Relaxed structures from a DFT study of the CsCl-type NiAl(110) / 12.1 N atoms per nm² / CsCl-type NiAl(110) junction

They can include metastable forms and reference structures, such as a clean host or a free molecule. Learned potentials proposed many of the starting structures, and made any amorphous part.

The stack (Al55N7Ni55), relaxed in r2SCAN under constraints:
117
Lattice="7.0148 0 0 2.3382 8.267 0 0 0 36" pbc="T T F"
Ni 3.507 0 6.5
Al 5.846 0.827 6.5
Ni 1.169 1.653 6.5
Al 3.507 2.48 6.5
Ni 5.846 3.307 6.5
Al 1.169 4.133 6.5
Ni 3.507 4.96 6.5
Al 5.846 5.787 6.5
Ni 8.184 6.614 6.5
Al 3.507 7.44 6.5
Ni 0 0 8.525
Al 2.338 0.827 8.525
Ni 4.676 1.653 8.525
Al 7.015 2.48 8.525
Ni 2.338 3.307 8.525
Al 4.676 4.133 8.525
Ni 7.015 4.96 8.525
Al 2.338 5.787 8.525
Ni 4.676 6.614 8.525
Al 7.015 7.44 8.525
Al 5.839 0.83 10.536
Al 3.488 2.486 10.545
Ni 5.826 3.308 10.52
Ni 3.515 4.962 10.533
Ni 8.208 6.614 10.531
Al 3.524 7.438 10.542
Ni 3.496 0.003 10.558
Ni 1.175 1.651 10.555
Al 8.181 4.141 10.577
Al 5.866 5.778 10.57
Ni 0.009 0.015 12.516
Ni 4.638 1.663 12.531
Al 6.983 2.505 12.503
Al 4.663 4.121 12.545
Al 2.383 5.808 12.545
Al 7.044 7.426 12.513
Al 2.325 0.826 12.622
Ni 2.323 3.31 12.613
Ni 4.723 6.602 12.574
Ni 7.043 4.958 12.716
Ni 3.618 0.002 14.442
Ni 1.031 1.685 14.431
Ni 8.27 6.637 14.445
Al 5.834 0.837 14.539
Ni 5.793 3.285 14.471
Ni 3.533 4.959 14.475
Ni 3.554 7.473 14.614
Ni 3.47 2.442 14.734
Al 1.282 4.054 14.814
Al 5.801 5.848 14.757
Al 2.217 0.779 16.345
Al 2.351 5.806 16.529
Al 6.904 7.479 16.538
Al 6.876 2.652 16.589
Al 4.667 4.298 16.636
N 5.959 5.803 16.724
N 1.189 4.112 16.839
N 0.894 1.434 17.552
N 8.322 6.954 17.635
N 3.329 0.045 17.704
N 5.5 3.091 17.76
N 3.567 5.281 17.793
Ni 4.237 1.731 17.878
Al 7.258 5.274 18.027
Al 2.017 2.958 18.107
Al 4.847 6.601 18.056
Al 6.925 0.101 18.413
Al 5.795 3.291 19.627
Al 3.411 0.137 19.707
Al 3.279 5.087 19.669
Ni 8.153 6.737 19.848
Ni 1 1.648 19.95
Ni 3.342 2.609 20.084
Ni 8.046 4.179 20.098
Ni 5.856 5.819 20.108
Ni 5.583 0.958 20.183
Ni 3.619 7.425 20.177
Ni 4.576 4.192 21.796
Al 6.916 0.056 21.894
Ni 6.863 2.551 21.943
Ni 2.26 5.839 21.93
Ni 6.931 7.504 21.94
Ni 2.238 0.852 21.969
Al 2.204 3.331 21.998
Al 6.948 5.027 22.034
Al 4.511 1.748 22.053
Al 4.637 6.621 22.063
Al 3.41 0.047 23.986
Ni 5.757 0.879 23.971
Al 1.053 1.699 23.974
Ni 3.372 2.528 24.022
Al 5.725 3.366 23.964
Ni 8.085 4.18 24.003
Al 3.413 4.999 23.957
Ni 5.766 5.834 24.032
Al 8.092 6.67 23.976
Ni 3.39 7.491 23.973
Al 6.91 0.047 26.008
Ni 2.234 0.874 26.008
Al 4.572 1.7 26.008
Ni 6.91 2.527 26.008
Al 2.234 3.354 26.008
Ni 4.572 4.18 26.008
Al 6.91 5.007 26.008
Ni 2.234 5.834 26.008
Al 4.572 6.661 26.008
Ni 6.91 7.487 26.008
Al 3.403 0.047 28.033
Ni 5.741 0.874 28.033
Al 1.065 1.7 28.033
Ni 3.403 2.527 28.033
Al 5.741 3.354 28.033
Ni 8.08 4.18 28.033
Al 3.403 5.007 28.033
Ni 5.741 5.834 28.033
Al 8.08 6.661 28.033
Ni 3.403 7.487 28.033

The stack (Al56N7Ni56), relaxed in r2SCAN under constraints:
119
Lattice="7.0148 0 0 2.3382 8.267 0 0 0 36" pbc="T T F"
Ni 3.507 0 6.5
Al 5.846 0.827 6.5
Ni 1.169 1.653 6.5
Al 3.507 2.48 6.5
Ni 5.846 3.307 6.5
Al 1.169 4.133 6.5
Ni 3.507 4.96 6.5
Al 5.846 5.787 6.5
Ni 8.184 6.614 6.5
Al 3.507 7.44 6.5
Ni 0 0 8.525
Al 2.338 0.827 8.525
Ni 4.676 1.653 8.525
Al 7.015 2.48 8.525
Ni 2.338 3.307 8.525
Al 4.676 4.133 8.525
Ni 7.015 4.96 8.525
Al 2.338 5.787 8.525
Ni 4.676 6.614 8.525
Al 7.015 7.44 8.525
Ni 3.498 0 10.542
Al 5.839 0.821 10.533
Ni 1.159 1.645 10.545
Al 3.481 2.488 10.535
Ni 5.814 3.299 10.533
Ni 3.52 4.969 10.549
Al 5.866 5.766 10.55
Ni 8.21 6.605 10.54
Al 8.176 4.132 10.558
Al 3.513 7.438 10.556
Ni 4.638 1.645 12.501
Al 6.962 2.494 12.536
Ni 4.723 6.57 12.537
Al 7.044 7.412 12.523
Al 2.335 0.846 12.597
Ni 2.274 3.301 12.574
Al 4.623 4.101 12.613
Ni 7.042 4.947 12.642
Al 2.358 5.758 12.598
Ni 9.336 8.266 12.573
Ni 0.997 1.623 14.499
Al 3.601 7.346 14.494
Ni 5.88 8.161 14.472
Al 5.652 0.955 14.555
Ni 3.446 2.435 14.577
Ni 5.826 3.356 14.557
Ni 8.224 6.662 14.578
Al 1.26 4.064 14.735
Ni 3.541 4.923 14.725
Al 5.879 5.765 14.651
Ni 2.363 8.258 16.169
Al 2.557 1.059 16.361
Al 7.033 2.612 16.719
Al 6.95 7.331 16.736
Al 4.66 4.513 16.948
Al 2.194 5.54 16.978
N 8.058 4.08 17.284
N 0.987 1.164 17.434
N 5.859 5.943 17.454
N 8.616 7.184 17.577
N 3.746 0.451 17.712
N 5.584 3.093 17.791
N 3.379 4.862 18.272
Al 6.679 4.58 18.537
Al 0.116 0.096 18.739
Al 2.17 3.495 18.683
Al 4.697 1.778 18.761
Al 5.344 7.137 18.788
Ni 2.332 1.143 18.982
Al 3.665 5.105 20.164
Ni 5.951 0.921 20.649
Ni 5.816 3.371 20.605
Al 8.147 6.799 20.598
Ni 3.656 7.586 20.625
Ni 3.663 0.143 20.747
Ni 1.063 1.939 20.684
Ni 3.392 2.635 20.686
Ni 8.09 4.361 20.681
Ni 5.94 5.853 20.71
Al 4.688 1.809 22.534
Ni 4.648 4.314 22.544
Ni 2.44 5.94 22.5
Al 0.089 0.176 22.606
Ni 2.347 1.022 22.644
Al 2.297 3.476 22.6
Al 4.775 6.813 22.6
Ni 6.973 2.657 22.708
Al 7.035 5.103 22.688
Ni 7.125 7.577 22.713
Al 3.54 0.183 24.637
Ni 5.865 0.997 24.621
Al 1.189 1.821 24.647
Ni 3.525 2.651 24.607
Al 5.838 3.49 24.646
Al 3.542 5.131 24.6
Ni 5.887 5.977 24.65
Al 8.261 6.765 24.637
Ni 3.563 7.61 24.631
Ni 8.207 4.287 24.663
Al 7.048 0.173 26.655
Ni 2.372 1 26.655
Al 4.71 1.826 26.655
Ni 7.048 2.653 26.655
Al 2.372 3.48 26.655
Ni 4.71 4.306 26.655
Al 7.048 5.133 26.655
Ni 2.372 5.96 26.655
Al 4.71 6.786 26.655
Ni 7.048 7.613 26.655
Al 3.541 0.173 28.68
Ni 5.879 1 28.68
Al 1.202 1.826 28.68
Ni 3.541 2.653 28.68
Al 5.879 3.48 28.68
Ni 8.217 4.306 28.68
Al 3.541 5.133 28.68
Ni 5.879 5.96 28.68
Al 8.217 6.786 28.68
Ni 3.541 7.613 28.68

The stack (Al56N7Ni56), relaxed in r2SCAN under constraints:
119
Lattice="7.0148 0 0 2.3382 8.267 0 0 0 36" pbc="T T F"
Ni 3.507 0 6.5
Al 5.846 0.827 6.5
Ni 1.169 1.653 6.5
Al 3.507 2.48 6.5
Ni 5.846 3.307 6.5
Al 1.169 4.133 6.5
Ni 3.507 4.96 6.5
Al 5.846 5.787 6.5
Ni 8.184 6.614 6.5
Al 3.507 7.44 6.5
Ni 0 0 8.525
Al 2.338 0.827 8.525
Ni 4.676 1.653 8.525
Al 7.015 2.48 8.525
Ni 2.338 3.307 8.525
Al 4.676 4.133 8.525
Ni 7.015 4.96 8.525
Al 2.338 5.787 8.525
Ni 4.676 6.614 8.525
Al 7.015 7.44 8.525
Al 5.838 0.818 10.533
Ni 1.16 1.641 10.544
Al 3.482 2.483 10.532
Ni 5.81 3.298 10.536
Al 5.86 5.765 10.549
Ni 8.207 6.604 10.543
Ni 5.833 8.263 10.544
Al 8.17 4.131 10.553
Ni 3.517 4.966 10.555
Al 3.511 7.435 10.56
Ni 4.639 1.63 12.498
Al 6.955 2.488 12.535
Ni 2.269 3.294 12.545
Ni 4.714 6.556 12.545
Al 7.039 7.403 12.53
Al 2.328 0.84 12.604
Al 4.617 4.092 12.626
Ni 7.024 4.945 12.634
Al 2.348 5.755 12.603
Ni 9.33 8.262 12.577
Ni 0.969 1.614 14.509
Ni 3.437 2.438 14.539
Al 3.591 7.342 14.504
Ni 5.869 8.146 14.464
Al 5.633 0.942 14.572
Ni 5.828 3.354 14.577
Ni 8.216 6.646 14.601
Al 1.255 4.049 14.671
Ni 3.532 4.919 14.738
Al 5.888 5.766 14.682
Ni 2.344 8.231 16.188
Al 2.509 1.075 16.325
Al 7.082 2.602 16.753
Al 4.697 4.433 16.891
Al 6.866 7.354 16.921
Al 2.181 5.525 16.977
N 8.139 4.027 17.394
N 0.972 1.108 17.453
N 5.864 5.881 17.464
N 3.776 0.653 17.584
N 8.582 7.158 17.603
N 5.624 3.088 17.822
N 3.462 4.981 18.303
Al 6.71 4.531 18.584
Al 0.051 0.083 18.777
Al 4.699 1.778 18.752
Al 2.264 3.5 18.771
Al 4.68 6.473 18.774
Ni 2.348 0.791 18.954
Al 3.565 4.877 20.537
Al 8.114 6.626 20.634
Ni 5.816 0.761 20.675
Ni 0.993 1.727 20.68
Ni 3.317 2.414 20.66
Ni 5.75 3.222 20.663
Ni 8.057 4.18 20.743
Ni 3.543 7.451 20.689
Ni 5.922 8.15 20.691
Ni 5.895 5.68 20.75
Al 0.03 0.061 22.636
Ni 2.331 0.848 22.64
Al 4.642 1.674 22.57
Al 2.283 3.311 22.643
Ni 2.38 5.808 22.593
Al 4.725 6.655 22.636
Ni 6.947 2.535 22.73
Ni 4.652 4.155 22.672
Al 7.007 4.97 22.739
Ni 7.067 7.449 22.731
Al 3.501 0.041 24.675
Ni 5.831 0.858 24.656
Al 1.162 1.678 24.672
Ni 3.501 2.505 24.653
Al 5.824 3.341 24.705
Ni 8.185 4.147 24.705
Al 3.505 4.99 24.664
Ni 5.848 5.839 24.697
Al 8.212 6.634 24.684
Ni 3.52 7.474 24.66
Al 7.012 0.03 26.699
Ni 2.336 0.857 26.699
Al 4.674 1.683 26.699
Ni 7.012 2.51 26.699
Al 2.336 3.337 26.699
Ni 4.674 4.164 26.699
Al 7.012 4.99 26.699
Ni 2.336 5.817 26.699
Al 4.674 6.644 26.699
Ni 7.012 7.47 26.699
Al 3.505 0.03 28.724
Ni 5.843 0.857 28.724
Al 1.167 1.683 28.724
Ni 3.505 2.51 28.724
Al 5.843 3.337 28.724
Ni 8.181 4.164 28.724
Al 3.505 4.99 28.724
Ni 5.843 5.817 28.724
Al 8.181 6.644 28.724
Ni 3.505 7.47 28.724

The stack (Al56N7Ni56), relaxed in r2SCAN under constraints:
119
Lattice="7.0148 0 0 2.3382 8.267 0 0 0 36" pbc="T T F"
Ni 3.507 0 6.5
Al 5.846 0.827 6.5
Ni 1.169 1.653 6.5
Al 3.507 2.48 6.5
Ni 5.846 3.307 6.5
Al 1.169 4.133 6.5
Ni 3.507 4.96 6.5
Al 5.846 5.787 6.5
Ni 8.184 6.614 6.5
Al 3.507 7.44 6.5
Ni 0 0 8.525
Al 2.338 0.827 8.525
Ni 4.676 1.653 8.525
Al 7.015 2.48 8.525
Ni 2.338 3.307 8.525
Al 4.676 4.133 8.525
Ni 7.015 4.96 8.525
Al 2.338 5.787 8.525
Ni 4.676 6.614 8.525
Al 7.015 7.44 8.525
Al 3.493 2.494 10.523
Al 8.163 4.158 10.51
Ni 3.517 4.974 10.546
Al 5.879 5.792 10.529
Al 3.548 7.445 10.522
Ni 3.534 0.011 10.568
Al 5.859 0.835 10.569
Ni 1.17 1.661 10.555
Ni 5.822 3.314 10.555
Ni 8.22 6.629 10.566
Ni 2.256 3.356 12.43
Ni 4.611 1.735 12.501
Ni 7.047 4.99 12.538
Ni 4.764 6.615 12.472
Ni 2.474 8.222 12.494
Al 2.35 0.879 12.649
Al 6.971 2.491 12.572
Al 4.659 4.165 12.614
Al 2.406 5.785 12.633
Al 7.108 7.474 12.616
Ni 5.97 0.933 14.349
Ni 3.722 0.201 14.476
Ni 1.138 1.896 14.536
Ni 3.36 2.746 14.488
Ni 5.959 3.544 14.496
Ni 8.423 6.749 14.546
Ni 1.315 4.311 14.599
Ni 3.713 5.158 14.614
Ni 6.037 6.004 14.584
Ni 3.877 7.558 14.56
Al 4.875 2.026 16.045
Al 0.083 0.045 16.162
Al 2.46 1.044 16.392
Al 2.353 5.528 16.667
Al 6.919 7.514 16.651
Al 5.165 4.826 16.776
Al 7.429 2.913 16.909
N 4.031 0.934 17.362
N 0.924 1.152 17.448
N 5.648 3.105 17.356
N 8.65 7.172 17.498
N 6.114 6.21 17.628
N 1.298 4.296 17.696
N 3.73 5.22 17.913
Al 4.842 2.012 18.694
Al 7.586 5.786 18.685
Al 0.136 0.056 18.838
Al 2.717 3.974 18.832
Al 4.763 6.456 18.831
Ni 6.035 1.221 20.659
Al 1.384 1.942 20.727
Ni 3.665 2.789 20.688
Ni 3.904 7.716 20.693
Al 3.855 0.199 20.752
Al 6.044 3.632 20.774
Ni 8.44 6.929 20.788
Ni 1.363 4.448 20.862
Ni 6.093 6.027 20.867
Al 3.639 5.324 20.989
Al 0.197 0.24 22.674
Ni 2.556 1.088 22.719
Al 4.879 1.93 22.772
Ni 7.219 2.738 22.768
Al 2.547 3.563 22.825
Ni 4.895 4.4 22.834
Al 7.244 5.251 22.84
Al 4.898 6.9 22.846
Ni 7.233 7.712 22.848
Ni 2.526 6.08 22.921
Al 3.71 0.277 24.816
Ni 6.067 1.09 24.797
Al 1.383 1.909 24.797
Ni 3.726 2.743 24.835
Al 6.064 3.565 24.828
Al 3.72 5.225 24.846
Ni 3.693 7.716 24.831
Ni 1.379 4.388 24.854
Ni 6.053 6.058 24.864
Al 8.38 6.891 24.866
Al 0.211 0.268 26.852
Ni 2.549 1.094 26.852
Al 4.888 1.921 26.852
Ni 7.226 2.748 26.852
Al 2.549 3.575 26.852
Ni 4.888 4.401 26.852
Al 7.226 5.228 26.852
Ni 2.549 6.055 26.852
Al 4.888 6.881 26.852
Ni 7.226 7.708 26.852
Al 3.719 0.268 28.877
Ni 6.057 1.094 28.877
Al 1.38 1.921 28.877
Ni 3.719 2.748 28.877
Al 6.057 3.575 28.877
Ni 1.38 4.401 28.877
Al 3.719 5.228 28.877
Ni 6.057 6.055 28.877
Al 8.395 6.881 28.877
Ni 3.719 7.708 28.877

The stack (Al55N7Ni55), relaxed in r2SCAN under constraints:
117
Lattice="7.0148 0 0 2.3382 8.267 0 0 0 36" pbc="T T F"
Ni 3.507 0 6.5
Al 5.846 0.827 6.5
Ni 1.169 1.653 6.5
Al 3.507 2.48 6.5
Ni 5.846 3.307 6.5
Al 1.169 4.133 6.5
Ni 3.507 4.96 6.5
Al 5.846 5.787 6.5
Ni 8.184 6.614 6.5
Al 3.507 7.44 6.5
Ni 0 0 8.525
Al 2.338 0.827 8.525
Ni 4.676 1.653 8.525
Al 7.015 2.48 8.525
Ni 2.338 3.307 8.525
Al 4.676 4.133 8.525
Ni 7.015 4.96 8.525
Al 2.338 5.787 8.525
Ni 4.676 6.614 8.525
Al 7.015 7.44 8.525
Al 5.833 0.833 10.547
Ni 1.163 1.656 10.538
Ni 5.857 3.312 10.529
Ni 3.516 4.96 10.538
Ni 8.187 6.617 10.522
Ni 5.833 8.261 10.529
Al 3.513 2.477 10.551
Al 1.177 4.132 10.569
Al 5.851 5.782 10.57
Al 3.5 7.442 10.562
Al 2.333 0.836 12.529
Al 6.994 2.473 12.539
Al 4.692 4.114 12.518
Al 2.338 5.785 12.516
Al 7.009 7.439 12.498
Ni 6.984 0.025 12.588
Ni 4.663 1.648 12.585
Ni 2.361 3.284 12.603
Ni 4.657 6.616 12.638
Ni 7.044 4.937 12.665
Ni 3.554 0.032 14.38
Ni 1.156 1.667 14.415
Ni 3.514 4.909 14.394
Ni 8.173 6.653 14.387
Ni 5.781 3.241 14.452
Al 1.257 4.093 14.749
Al 5.848 5.781 14.695
Al 3.425 7.485 14.684
Ni 5.824 0.852 14.811
Ni 3.508 2.441 14.856
Al 2.31 0.8 16.488
Al 6.957 2.534 16.54
Al 4.712 4.094 16.524
Al 2.389 5.817 16.534
Al 7.04 7.514 16.459
N 5.867 5.727 16.626
N 3.541 7.458 16.598
N 8.129 4.121 16.677
N 3.614 0.164 17.627
Ni 4.756 1.824 17.561
N 1.136 1.664 17.698
N 3.504 4.868 17.724
N 8.255 6.78 17.682
Al 4.689 6.575 17.79
Al 0.074 0.025 17.921
Al 2.302 3.255 17.87
Al 7.177 5.22 17.88
Al 3.587 0.063 19.506
Al 5.852 3.264 19.552
Al 3.435 5.031 19.644
Ni 1.18 1.671 19.655
Ni 8.26 6.699 19.664
Ni 5.819 0.916 19.894
Ni 3.55 2.511 19.892
Ni 8.092 4.181 19.946
Ni 5.874 5.787 19.929
Ni 3.687 7.431 19.945
Al 0.022 0.04 21.72
Ni 2.375 0.844 21.73
Ni 4.695 4.16 21.714
Ni 7.039 7.483 21.719
Al 4.697 1.691 21.824
Ni 7.032 2.516 21.756
Al 2.344 3.31 21.769
Ni 2.343 5.827 21.766
Al 7.037 5.021 21.853
Al 4.717 6.625 21.863
Al 3.532 0.032 23.78
Ni 5.885 0.856 23.792
Al 1.194 1.677 23.774
Ni 3.521 2.511 23.802
Al 5.865 3.336 23.783
Ni 1.197 4.158 23.803
Al 3.523 4.984 23.78
Ni 5.865 5.812 23.839
Al 8.199 6.653 23.788
Ni 3.507 7.475 23.794
Al 0.02 0.03 25.815
Ni 2.358 0.856 25.815
Al 4.697 1.683 25.815
Ni 7.035 2.51 25.815
Al 2.358 3.336 25.815
Ni 4.697 4.163 25.815
Al 7.035 4.99 25.815
Ni 2.358 5.816 25.815
Al 4.697 6.643 25.815
Ni 7.035 7.47 25.815
Al 3.527 0.03 27.84
Ni 5.866 0.856 27.84
Al 1.189 1.683 27.84
Ni 3.527 2.51 27.84
Al 5.866 3.336 27.84
Ni 1.189 4.163 27.84
Al 3.527 4.99 27.84
Ni 5.866 5.816 27.84
Al 8.204 6.643 27.84
Ni 3.527 7.47 27.84

The stack (Al55N7Ni55), relaxed in r2SCAN under constraints:
117
Lattice="7.0148 0 0 2.3382 8.267 0 0 0 36" pbc="T T F"
Ni 3.507 0 6.5
Al 5.846 0.827 6.5
Ni 1.169 1.653 6.5
Al 3.507 2.48 6.5
Ni 5.846 3.307 6.5
Al 1.169 4.133 6.5
Ni 3.507 4.96 6.5
Al 5.846 5.787 6.5
Ni 8.184 6.614 6.5
Al 3.507 7.44 6.5
Ni 0 0 8.525
Al 2.338 0.827 8.525
Ni 4.676 1.653 8.525
Al 7.015 2.48 8.525
Ni 2.338 3.307 8.525
Al 4.676 4.133 8.525
Ni 7.015 4.96 8.525
Al 2.338 5.787 8.525
Ni 4.676 6.614 8.525
Al 7.015 7.44 8.525
Ni 3.51 0.003 10.549
Al 5.847 0.837 10.539
Ni 1.181 1.667 10.539
Ni 5.843 3.319 10.52
Ni 3.52 4.974 10.529
Ni 8.201 6.62 10.53
Al 3.518 7.454 10.547
Al 3.507 2.49 10.553
Al 1.178 4.147 10.575
Al 5.87 5.787 10.566
Ni 7.022 0.037 12.539
Ni 4.666 1.676 12.547
Al 6.989 2.501 12.506
Al 4.661 4.149 12.528
Al 2.378 5.823 12.525
Al 7.074 7.45 12.533
Al 2.344 0.836 12.573
Ni 2.345 3.323 12.609
Ni 4.73 6.619 12.558
Ni 7.048 4.972 12.693
Ni 3.621 0.039 14.398
Ni 1.078 1.682 14.369
Ni 5.796 3.313 14.41
Ni 3.514 5.022 14.455
Ni 8.315 6.663 14.455
Ni 3.574 7.503 14.577
Ni 5.838 0.846 14.663
Ni 3.527 2.489 14.74
Al 5.819 5.886 14.734
Al 1.287 4.072 14.796
Al 2.381 0.818 16.271
Al 6.8 2.466 16.398
Al 4.595 4.249 16.544
Al 7.051 7.514 16.544
Al 2.247 5.764 16.644
N 5.971 5.847 16.651
N 1.2 4.098 16.78
N 0.983 1.432 17.337
N 3.428 0.082 17.683
N 5.657 3.21 17.717
N 8.417 7.055 17.727
Ni 4.352 1.784 17.845
N 3.604 5.275 17.766
Al 6.878 4.777 17.904
Al 4.885 6.628 17.997
Al 1.984 2.912 18.061
Al 0.065 0.222 18.339
Al 3.425 4.987 19.645
Al 3.36 0.186 19.682
Al 5.801 3.145 19.684
Al 8.096 6.641 19.676
Ni 1.039 1.652 20.066
Ni 3.354 2.586 20.064
Ni 8.047 4.169 20.054
Ni 5.859 5.768 20.066
Ni 5.67 0.824 20.177
Ni 3.58 7.416 20.15
Ni 4.593 4.155 21.804
Ni 2.282 5.809 21.839
Ni 6.956 7.472 21.891
Al 6.975 0.047 21.958
Ni 2.3 0.813 22
Al 4.549 1.71 22.022
Ni 6.865 2.538 21.996
Al 2.213 3.305 21.976
Al 6.951 4.988 22.029
Al 4.658 6.595 22.029
Al 3.438 4.981 23.941
Al 3.451 0.022 23.987
Ni 5.783 0.859 23.976
Al 1.088 1.681 23.986
Ni 3.404 2.508 24.004
Al 5.748 3.351 23.978
Ni 8.117 4.163 23.997
Ni 5.79 5.823 24.022
Al 8.127 6.645 23.951
Ni 3.438 7.463 23.981
Al 6.947 0.033 26.005
Ni 2.27 0.86 26.005
Al 4.608 1.687 26.005
Ni 6.947 2.513 26.005
Al 2.27 3.34 26.005
Ni 4.608 4.167 26.005
Al 6.947 4.993 26.005
Ni 2.27 5.82 26.005
Al 4.608 6.647 26.005
Ni 6.947 7.473 26.005
Al 3.439 0.033 28.03
Ni 5.777 0.86 28.03
Al 1.101 1.687 28.03
Ni 3.439 2.513 28.03
Al 5.777 3.34 28.03
Ni 8.116 4.167 28.03
Al 3.439 4.993 28.03
Ni 5.777 5.82 28.03
Al 8.116 6.647 28.03
Ni 3.439 7.473 28.03

The stack (Al57N7Ni57), relaxed in r2SCAN under constraints:
121
Lattice="7.0148 0 0 2.3382 8.267 0 0 0 36" pbc="T T F"
Ni 3.507 0 6.5
Al 5.846 0.827 6.5
Ni 1.169 1.653 6.5
Al 3.507 2.48 6.5
Ni 5.846 3.307 6.5
Al 1.169 4.133 6.5
Ni 3.507 4.96 6.5
Al 5.846 5.787 6.5
Ni 8.184 6.614 6.5
Al 3.507 7.44 6.5
Ni 0 0 8.525
Al 2.338 0.827 8.525
Ni 4.676 1.653 8.525
Al 7.015 2.48 8.525
Ni 2.338 3.307 8.525
Al 4.676 4.133 8.525
Ni 7.015 4.96 8.525
Al 2.338 5.787 8.525
Ni 4.676 6.614 8.525
Al 7.015 7.44 8.525
Al 5.854 0.83 10.542
Al 8.173 4.139 10.545
Ni 3.496 4.95 10.523
Al 5.847 5.789 10.537
Ni 8.187 6.619 10.523
Al 3.517 7.444 10.525
Ni 3.509 0.014 10.562
Ni 1.178 1.659 10.571
Al 3.505 2.478 10.559
Ni 5.848 3.299 10.551
Al 4.679 4.141 12.545
Ni 4.697 6.626 12.509
Ni 2.39 8.235 12.51
Ni 4.668 1.67 12.566
Al 6.981 2.461 12.6
Ni 2.304 3.342 12.551
Ni 6.997 4.968 12.573
Al 2.357 5.821 12.555
Al 7.056 7.476 12.556
Al 2.327 0.814 12.663
Ni 5.997 0.812 14.508
Al 3.435 2.557 14.544
Ni 3.532 5.004 14.491
Ni 8.193 6.641 14.521
Ni 3.718 0.05 14.567
Ni 1.125 1.825 14.601
Ni 5.808 3.322 14.626
Al 8.166 4.226 14.638
Al 5.798 5.898 14.575
Ni 3.615 7.535 14.602
Ni 4.681 1.685 16.267
Al 2.129 0.545 16.448
Al 2.701 6.33 16.409
Al 4.735 4.351 16.647
Al 7.107 2.496 16.828
Al 6.924 7.091 16.903
N 3.718 0.392 17.489
N 5.932 5.641 17.462
N 3.428 5.118 17.749
N 8.545 6.932 17.744
N 0.955 1.118 17.823
N 5.351 2.817 17.76
N 7.98 3.793 17.959
Al 6.399 4.288 18.725
Al 1.829 5.293 18.65
Al 4.642 6.181 18.748
Al 4.548 1.385 18.862
Al 9.292 8.167 18.907
Al 1.691 2.494 19.04
Ni 2.351 0.235 19.081
Ni 4.031 3.697 19.166
Ni 3.481 7.078 20.802
Ni 5.639 0.443 20.855
Ni 3.264 2.015 20.882
Ni 5.578 5.221 20.879
Ni 8.061 6.193 20.88
Al 5.841 7.678 20.893
Ni 0.892 1.257 20.969
Al 5.614 2.812 20.98
Ni 7.828 3.782 20.968
Al 3.126 4.645 21.033
Al 9.156 7.78 22.782
Ni 2.155 0.335 22.877
Al 4.43 1.178 22.918
Al 2.032 2.8 22.866
Ni 4.371 3.666 22.944
Al 6.732 4.521 22.945
Al 4.441 6.149 22.913
Ni 6.732 2.011 22.987
Ni 2.038 5.313 23.026
Ni 6.823 6.965 22.956
Ni 5.615 0.345 24.922
Al 0.924 1.155 24.929
Ni 3.236 2.001 24.93
Ni 7.903 3.625 24.941
Ni 3.236 6.963 24.925
Al 5.593 7.792 24.931
Al 5.569 2.831 24.954
Al 3.232 4.48 24.955
Ni 5.57 5.321 24.969
Al 7.916 6.138 24.977
Ni 2.074 0.347 26.963
Al 4.412 1.174 26.963
Ni 6.751 2 26.963
Al 2.074 2.827 26.963
Ni 4.412 3.654 26.963
Al 6.751 4.48 26.963
Ni 2.074 5.307 26.963
Al 4.412 6.134 26.963
Ni 6.751 6.96 26.963
Al 9.089 7.787 26.963
Ni 5.582 0.347 28.988
Al 0.905 1.174 28.988
Ni 3.243 2 28.988
Al 5.582 2.827 28.988
Ni 7.92 3.654 28.988
Al 3.243 4.48 28.988
Ni 5.582 5.307 28.988
Al 7.92 6.134 28.988
Ni 3.243 6.96 28.988
Al 5.582 7.787 28.988
